Relaxed structures from a DFT study of S at the Σ5 (001) twist grain boundary in fcc Rh

They can include metastable forms and reference structures, such as a clean host or a free molecule. Learned potentials proposed many of the starting structures, and made any amorphous part.

A slab (Rh150S), relaxed in r2SCAN with the first 20 atoms held:
151
Lattice="6.0093 6.0093 0 -6.0093 6.0093 0 0 0 39.71" pbc="T T F"
Rh 0.605 3.029 19.661
Rh -1.831 4.188 19.656
Rh 4.178 4.187 19.656
Rh -4.195 5.39 19.652
Rh 1.814 5.39 19.652
Rh -3.036 7.826 19.664
Rh 2.973 7.825 19.664
Rh 0.605 9.038 19.661
Rh -0.605 6.606 19.913
Rh 5.404 6.606 19.913
Rh -3.582 3.59 21.702
Rh 2.427 3.589 21.702
Rh -1.147 4.804 21.945
Rh -2.357 7.175 21.948
Rh 3.652 7.175 21.948
Rh -1.147 10.813 21.945
Rh 0.012 2.368 21.956
Rh -4.791 6.016 21.954
Rh 1.218 6.016 21.954
Rh 0.012 8.377 21.956
Rh 1.191 1.201 6.488
Rh -1.213 2.403 6.488
Rh 2.393 3.605 6.489
Rh -0.011 4.807 6.488
Rh -2.414 6.009 6.488
Rh 3.595 6.009 6.488
Rh 1.191 7.211 6.488
Rh -1.213 8.413 6.488
Rh 2.393 9.614 6.488
Rh -0.011 10.816 6.488
Rh 0.591 3.004 8.31
Rh -1.814 4.206 8.31
Rh 4.195 4.206 8.31
Rh -4.217 5.408 8.31
Rh 1.792 5.408 8.31
Rh -0.612 6.61 8.31
Rh 5.398 6.61 8.31
Rh -3.015 7.812 8.31
Rh 2.994 7.812 8.31
Rh 0.59 9.013 8.31
Rh 1.191 1.2 10.217
Rh -1.212 2.403 10.217
Rh 2.393 3.605 10.216
Rh -0.012 4.807 10.217
Rh -2.414 6.01 10.217
Rh 3.595 6.01 10.217
Rh 1.191 7.21 10.217
Rh -1.212 8.413 10.217
Rh 2.393 9.615 10.216
Rh -0.012 10.816 10.217
Rh 0.59 3.004 12.125
Rh -1.813 4.206 12.125
Rh 4.197 4.206 12.125
Rh -4.217 5.409 12.125
Rh 1.792 5.409 12.125
Rh -0.612 6.61 12.13
Rh 5.398 6.61 12.13
Rh -3.015 7.811 12.125
Rh 2.994 7.811 12.125
Rh 0.59 9.014 12.125
Rh 1.191 1.208 14.024
Rh -1.218 2.403 14.024
Rh 2.393 3.605 14.021
Rh -0.005 4.808 14.024
Rh -2.414 6.002 14.024
Rh 3.595 6.002 14.024
Rh 1.192 7.217 14.024
Rh -1.218 8.412 14.024
Rh 2.393 9.615 14.021
Rh -0.005 10.817 14.024
Rh 0.582 3.002 15.923
Rh -1.805 4.207 15.922
Rh 4.204 4.207 15.922
Rh -4.219 5.416 15.924
Rh 1.791 5.416 15.924
Rh -0.612 6.611 15.922
Rh 5.398 6.611 15.922
Rh -3.013 7.804 15.923
Rh 2.996 7.804 15.924
Rh 0.582 9.011 15.923
Rh 1.179 1.198 17.841
Rh -1.208 2.391 17.84
Rh 2.392 3.603 17.8
Rh -0.014 4.82 17.837
Rh -2.4 6.013 17.839
Rh 3.609 6.013 17.839
Rh 1.179 7.207 17.841
Rh -1.208 8.4 17.84
Rh 2.392 9.613 17.8
Rh -0.014 10.829 17.837
Rh -0.569 0.582 23.809
Rh -1.785 2.99 23.772
Rh 0.644 4.186 23.773
Rh -2.977 5.378 23.769
Rh 3.033 5.381 23.771
Rh -0.572 6.592 23.809
Rh -4.17 7.808 23.773
Rh 1.837 7.809 23.773
Rh -1.785 9.002 23.77
Rh 0.644 10.195 23.772
Rh 0.032 2.395 25.684
Rh -3.573 3.589 25.684
Rh 2.436 3.588 25.684
Rh -1.173 4.784 25.684
Rh -4.768 5.99 25.683
Rh 1.242 5.99 25.683
Rh -2.379 7.196 25.69
Rh 3.63 7.196 25.689
Rh 0.032 8.403 25.683
Rh -1.173 10.792 25.683
Rh -0.568 0.586 27.587
Rh -1.77 2.981 27.581
Rh 0.633 4.196 27.578
Rh -2.966 5.39 27.585
Rh 3.041 5.392 27.581
Rh -0.569 6.593 27.584
Rh -4.181 7.796 27.581
Rh 1.827 7.794 27.584
Rh -1.773 8.993 27.585
Rh 0.633 10.205 27.58
Rh 0.029 2.391 29.5
Rh -3.566 3.603 29.48
Rh 2.431 3.586 29.495
Rh -1.166 4.792 29.5
Rh -4.79 5.999 29.485
Rh 1.237 5.989 29.5
Rh -2.373 7.194 29.497
Rh 3.636 7.194 29.498
Rh 0.047 8.39 29.485
Rh -1.178 10.784 29.484
Rh -0.57 0.583 31.393
Rh -1.774 2.991 31.399
Rh 0.633 4.188 31.38
Rh -2.976 5.392 31.392
Rh 3.039 5.39 31.399
Rh -0.569 6.596 31.401
Rh -4.174 7.793 31.399
Rh 1.836 7.797 31.392
Rh -1.769 8.998 31.391
Rh 0.633 10.198 31.386
Rh -4.771 5.977 33.212
Rh -2.371 7.194 33.211
Rh 3.638 7.195 33.211
Rh 0.026 8.412 33.212
Rh 2.419 9.592 33.212
Rh -1.154 10.807 33.212
Rh 0.025 2.36 33.28
Rh 2.463 3.581 33.281
Rh -1.196 4.798 33.28
Rh 1.241 6.019 33.279
S 0.633 4.19 34.573

A slab (Rh149S), relaxed in r2SCAN with the first 20 atoms held:
150
Lattice="6.0093 6.0093 0 -6.0093 6.0093 0 0 0 39.71" pbc="T T F"
Rh 0.605 3.029 19.661
Rh -1.831 4.188 19.656
Rh 4.178 4.187 19.656
Rh -4.195 5.39 19.652
Rh 1.814 5.39 19.652
Rh -3.036 7.826 19.664
Rh 2.973 7.825 19.664
Rh 0.605 9.038 19.661
Rh -0.605 6.606 19.913
Rh 5.404 6.606 19.913
Rh -3.582 3.59 21.702
Rh 2.427 3.589 21.702
Rh -1.147 4.804 21.945
Rh -2.357 7.175 21.948
Rh 3.652 7.175 21.948
Rh -1.147 10.813 21.945
Rh 0.012 2.368 21.956
Rh -4.791 6.016 21.954
Rh 1.218 6.016 21.954
Rh 0.012 8.377 21.956
Rh 1.184 1.208 6.526
Rh -1.216 2.363 6.519
Rh -3.605 3.619 6.525
Rh 2.432 3.601 6.523
Rh -2.446 6.017 6.523
Rh 3.591 5.997 6.524
Rh 1.201 7.253 6.519
Rh -1.199 8.408 6.526
Rh -0.007 10.818 6.526
Rh -0.609 0.612 8.346
Rh 0.58 3.041 8.298
Rh -1.774 4.217 8.298
Rh 4.19 4.208 8.346
Rh -4.205 5.408 8.346
Rh 1.759 5.4 8.298
Rh -0.594 6.575 8.299
Rh -3.012 7.813 8.339
Rh 2.998 7.813 8.337
Rh 0.594 9.005 8.346
Rh 1.195 1.202 10.232
Rh -1.208 2.415 10.227
Rh 2.386 3.606 10.225
Rh -0.009 4.808 10.216
Rh -2.4 6.011 10.226
Rh 3.598 6.014 10.233
Rh 1.194 7.2 10.227
Rh -1.21 8.414 10.232
Rh 2.397 9.613 10.232
Rh -0.009 10.817 10.223
Rh 0.591 3.005 12.137
Rh -1.81 4.209 12.137
Rh -4.216 5.42 12.127
Rh 1.795 5.408 12.137
Rh -0.607 6.611 12.141
Rh 5.391 6.609 12.133
Rh -3.012 7.812 12.132
Rh 2.997 7.812 12.135
Rh 0.602 9.016 12.129
Rh -1.809 10.206 12.128
Rh 1.189 1.208 14.031
Rh -1.218 2.402 14.031
Rh 2.396 3.603 14.028
Rh -0.003 4.808 14.032
Rh -2.414 6.007 14.031
Rh 3.598 5.999 14.031
Rh 1.196 7.219 14.03
Rh -1.212 8.414 14.031
Rh 2.394 9.62 14.028
Rh -0.002 10.818 14.029
Rh 0.583 3.001 15.927
Rh -1.804 4.208 15.925
Rh 4.207 4.206 15.926
Rh -4.218 5.418 15.928
Rh 1.793 5.416 15.927
Rh -0.61 6.611 15.925
Rh 5.398 6.61 15.927
Rh -3.011 7.804 15.933
Rh 2.998 7.804 15.932
Rh 0.585 9.012 15.927
Rh 1.18 1.198 17.843
Rh -1.207 2.392 17.843
Rh 2.393 3.605 17.802
Rh -0.014 4.82 17.839
Rh -2.398 6.013 17.842
Rh 3.611 6.013 17.84
Rh 1.179 7.207 17.844
Rh -1.208 8.4 17.841
Rh 2.393 9.613 17.801
Rh -0.013 10.829 17.841
Rh -0.572 0.582 23.807
Rh -1.785 2.992 23.769
Rh 0.645 4.185 23.768
Rh -2.976 5.379 23.767
Rh 3.031 5.38 23.768
Rh -0.569 6.591 23.808
Rh -4.172 7.807 23.772
Rh 1.838 7.81 23.77
Rh -1.785 9.001 23.77
Rh 0.644 10.197 23.77
Rh 0.032 2.395 25.679
Rh -3.574 3.589 25.68
Rh 2.435 3.59 25.68
Rh -1.173 4.784 25.679
Rh -4.769 5.99 25.684
Rh 1.241 5.99 25.685
Rh -2.38 7.196 25.679
Rh 3.629 7.196 25.679
Rh 0.032 8.403 25.68
Rh -1.172 10.793 25.679
Rh -0.57 0.583 27.581
Rh -1.772 2.982 27.574
Rh 0.634 4.195 27.579
Rh -2.967 5.394 27.578
Rh 3.041 5.391 27.575
Rh -0.569 6.594 27.578
Rh -4.18 7.795 27.575
Rh 1.826 7.797 27.579
Rh -1.772 8.991 27.572
Rh 0.631 10.206 27.575
Rh 0.039 2.403 29.476
Rh 2.439 3.592 29.487
Rh -1.186 4.798 29.477
Rh -4.775 5.993 29.49
Rh 1.234 5.993 29.489
Rh -2.376 7.199 29.492
Rh 3.651 7.188 29.477
Rh 0.027 8.395 29.492
Rh 2.427 9.584 29.472
Rh -1.168 10.796 29.492
Rh -0.568 0.586 31.383
Rh -1.771 2.99 31.376
Rh 0.631 4.19 31.381
Rh -2.975 5.391 31.382
Rh 3.035 5.394 31.39
Rh -0.57 6.592 31.392
Rh -4.177 7.798 31.39
Rh 1.837 7.795 31.382
Rh -1.771 8.999 31.372
Rh 0.635 10.197 31.39
Rh 0.015 2.381 33.201
Rh -3.558 3.595 33.202
Rh -1.165 4.775 33.201
Rh -4.777 5.993 33.201
Rh 1.233 5.993 33.201
Rh 3.632 7.211 33.201
Rh 2.409 3.598 33.271
Rh -2.38 7.17 33.269
Rh 0.056 8.389 33.27
Rh -1.163 10.826 33.27
S -1.772 8.997 34.564
